Relaxed structures: Fm-3m InTe(100) on I4/mmm Sr3Ti2O7(001)

4 cells of InTe(100) on 5 of Sr3Ti2O7(001), with [01-1] along [2-10]; the film is strained by −0.6% and −0.6% in the plane and +0.6% along its normal. The learned potential PET-MAD placed the film on the substrate, for up to three pairs of terminations. DFT then relaxed up to 6 Å on each side of the interface, with the rest of the substrate held and the rest of the film rigid, and the same atoms of each slab alone.

The interface (16 In, 70 O, 30 Sr, 16 Te and 20 Ti atoms), relaxed in r2SCAN+rVV10:
152
Lattice="3.896 7.7921 0 -7.7921 3.896 0 0 0 44.8" pbc="T T F"
O -3.9 3.893 7.042
O -0.004 3.893 7.042
O -3.9 7.789 7.042
O -0.004 7.789 7.042
O 3.892 7.789 7.042
Sr -1.94 1.952 7.242
Sr -5.836 5.848 7.242
Sr -1.94 5.848 7.242
Sr 1.956 5.848 7.242
Sr -1.94 9.744 7.242
O -0.001 1.946 8.991
Ti -7.787 3.898 8.951
O -5.845 3.894 8.991
Ti -3.891 3.898 8.951
O -1.949 3.894 8.991
Ti 0.005 3.898 8.951
O 1.947 3.894 8.991
O -3.897 5.842 8.991
O -0.001 5.842 8.991
Ti -3.891 7.794 8.951
O -1.949 7.79 8.991
Ti 0.005 7.794 8.951
O 1.947 7.79 8.991
O -3.897 9.738 8.991
O -0.001 9.738 8.991
Sr -1.943 1.949 10.973
O -3.898 3.894 10.959
O -0.002 3.894 10.959
Sr -5.839 5.845 10.973
Sr -1.943 5.845 10.973
Sr 1.953 5.845 10.973
O -3.898 7.79 10.959
O -0.002 7.79 10.959
O 3.894 7.79 10.959
Sr -1.943 9.741 10.973
Ti 0 0 12.928
O -3.896 1.948 12.898
O 0 1.948 12.898
O -5.844 3.896 12.898
Ti -3.896 3.896 12.928
O -1.948 3.896 12.898
Ti 0 3.896 12.928
O 1.948 3.896 12.898
O -3.896 5.844 12.898
O 0 5.844 12.898
Ti -3.896 7.792 12.928
O -1.948 7.792 12.898
Ti 0 7.792 12.928
O 1.948 7.792 12.898
O -3.896 9.74 12.898
Sr -1.948 1.948 14.696
Sr -5.844 5.844 14.696
Sr -1.948 5.844 14.696
Sr 1.948 5.844 14.696
Sr -1.948 9.74 14.696
O 0 0 14.884
O -3.896 3.896 14.884
O 0 3.896 14.884
O -3.896 7.792 14.884
O 0 7.792 14.884
O -1.948 1.948 17.171
O -5.844 5.844 17.171
O -1.948 5.844 17.171
O 1.948 5.844 17.171
O -1.948 9.74 17.171
Sr 0 0 17.36
Sr -3.896 3.896 17.36
Sr 0 3.896 17.36
Sr -3.896 7.792 17.36
Sr 0 7.792 17.36
Ti -1.948 1.948 19.128
Ti -5.844 5.844 19.128
Ti -1.948 5.844 19.128
Ti 1.948 5.844 19.128
Ti -1.948 9.74 19.128
O -3.896 1.948 19.157
O 0 1.948 19.157
O -5.844 3.896 19.157
O -1.948 3.896 19.157
O 1.948 3.896 19.157
O -3.896 5.844 19.157
O 0 5.844 19.157
O -1.948 7.792 19.157
O 1.948 7.792 19.157
O -3.896 9.74 19.157
O -1.943 1.912 21.09
Sr -7.745 3.938 21.102
Sr -3.896 3.897 21.111
Sr -0.046 3.855 21.101
O -1.912 5.848 21.09
O -5.848 5.879 21.091
Sr -3.854 7.746 21.102
Sr -0.041 7.839 21.101
O -1.983 9.736 21.09
O 1.947 5.844 21.153
O -3.888 1.943 23.035
O 0.001 1.948 23.021
O -5.848 3.889 23.036
O -1.943 3.903 23.034
O -3.903 5.849 23.035
Ti 1.949 5.845 22.978
O -1.947 7.791 23.021
Ti -1.943 1.956 23.127
Ti -5.848 5.84 23.128
Ti -1.954 5.85 23.128
Ti -1.941 9.737 23.127
O 1.948 3.929 23.17
O 0.034 5.845 23.172
O 1.949 7.759 23.169
O -3.928 9.739 23.168
Sr -7.775 3.909 24.887
Sr -3.896 3.898 24.864
Sr -0.017 3.886 24.889
Sr -3.883 7.777 24.888
Sr -0.009 7.811 24.888
O -1.908 2.016 24.983
O -5.884 5.776 24.984
O -2.016 5.882 24.984
O -1.88 9.698 24.983
O 1.956 5.846 25.464
In 1.962 5.847 27.552
Te -0.816 4.914 28.166
Te -4.888 6.966 28.165
Te 1.027 8.627 28.164
Te -3.049 10.679 28.163
In -3.878 3.901 28.334
In 0.02 1.952 28.479
In -1.932 7.797 28.485
In -0.9 4.888 31.268
In -4.867 6.878 31.27
In 1.005 8.713 31.262
In -2.962 10.704 31.263
Te -3.878 3.896 31.366
Te 0.014 1.949 31.497
Te -1.929 7.798 31.5
Te 1.965 5.852 31.663
Te -0.951 4.878 34.709
Te -4.847 6.826 34.709
Te 0.997 8.774 34.709
Te -2.899 10.722 34.709
In 0.021 1.952 34.903
In -3.875 3.9 34.903
In 1.969 5.848 34.903
In -1.927 7.796 34.903
In -0.961 4.874 37.722
In -4.857 6.822 37.722
In 0.987 8.77 37.722
In -2.909 10.718 37.722
Te 0.015 1.955 38.025
Te -3.881 3.903 38.025
Te 1.963 5.851 38.025
Te -1.933 7.799 38.025

The strained slab of Fm-3m InTe(100) alone (16 In and 16 Te atoms), relaxed in r2SCAN+rVV10:
32
Lattice="3.896 7.7921 0 -7.7921 3.896 0 0 0 23.04" pbc="T T F"
Te -0.794 4.834 6.499
Te -4.973 6.923 6.5
Te 1.128 8.676 6.499
Te -3.052 10.765 6.5
In -3.87 3.904 6.593
In -1.922 7.8 6.688
In 0.025 1.956 6.912
In 1.973 5.851 6.957
In -0.96 4.883 9.579
In -4.832 6.819 9.578
In 0.989 8.781 9.579
In -2.883 10.717 9.578
Te -3.871 3.904 9.807
Te -1.923 7.801 9.838
Te 0.027 1.955 9.896
Te 1.975 5.852 9.919
Te -0.945 4.885 13.058
Te -4.841 6.833 13.058
Te 1.003 8.781 13.058
Te -2.893 10.729 13.058
In 0.028 1.959 13.253
In -3.868 3.908 13.253
In 1.976 5.856 13.253
In -1.92 7.804 13.253
In -0.955 4.881 16.072
In -4.851 6.829 16.072
In 0.993 8.777 16.072
In -2.903 10.725 16.072
Te 0.022 1.963 16.374
Te -3.874 3.911 16.374
Te 1.97 5.859 16.374
Te -1.926 7.807 16.374
